Monoclinic Rb3TlIn4Se4 from first principles

This crystal was modelled from KInSe (Cmcm; itself a constructed crystal) by replacing K by Rb, then replacing 25% of the Rb by Tl in an ordered pattern.

Our DFT code relaxed the cell in PBEsol, with our DFT code's soft PAW datasets, plane waves to 420 eV, Gaussian smearing of 0.02 eV. A copy was also relaxed with the hybrid HSE06 (our DFT code) and Hartree-Fock (our DFT code).

Computing times, on virtual CPUs of a shared AMD EPYC server
Method | k-points | One run
PBEsol (our DFT code) | 4×4×3 | 72 s on 1 CPU
HSE06 (our DFT code) | 3×3×2 | 73 s on 2 CPUs
Hartree-Fock (our DFT code) | 3×3×2 | 3.4 min on 2 CPUs
One run is the wall time to compute the 12-atom cell from scratch, at fixed geometry with those k-points, plus any analysis of its bands, orbitals and charges, which differs between methods. Semilocal runs correct the energies, forces and stresses of HSE06 (our DFT code) and Hartree-Fock (our DFT code) for a coarse k-mesh, and a single run's time leaves them out.

Spin-orbit coupling is left out of the properties listed below, though the crystal holds Tl. Hartree-Fock is exact exchange with no correlation, and so no screening. The HSE06 k-mesh is coarse, which can put its gap about 0.1 eV off.

Monoclinic, Cm (No. 8), with a = 8.034 Å, b = 10.648 Å, c = 9.291 Å, β = 102.9°
Tl 2a (0.951, 0, 0.313)
Rb 2a (0.461, 0, 0.357), 4b (0.286, 0.2500, 0.649)
Se 2a (0.056, 0, 0.735), 2a (0.561, 0, 0.742), 4b (0.196, 0.2539, 0.271)
In 2a (0.866, 0, 0.942), 2a (0.356, 0, 0.939), 4b (0.393, 0.2487, 0.066)

Property | Method and value
Band gap (eV) | PBEsol gives 0.00, HSE06 gives 0.19
Formation energy (eV/atom) | PBEsol gives −0.664, HSE06 gives −0.770
Volume per atom (Å³) | PBEsol gives 32.29, HSE06 gives 33.56, Hartree-Fock gives 36.71

It has no band gap in PBEsol. PBEsol in the program VASP has no result, as its relaxation didn't settle in 14 steps. SOGGA in the program VASP has no result, as its relaxation didn't settle in 14 steps.

At 0 K, PBEsol finds it unstable against strain.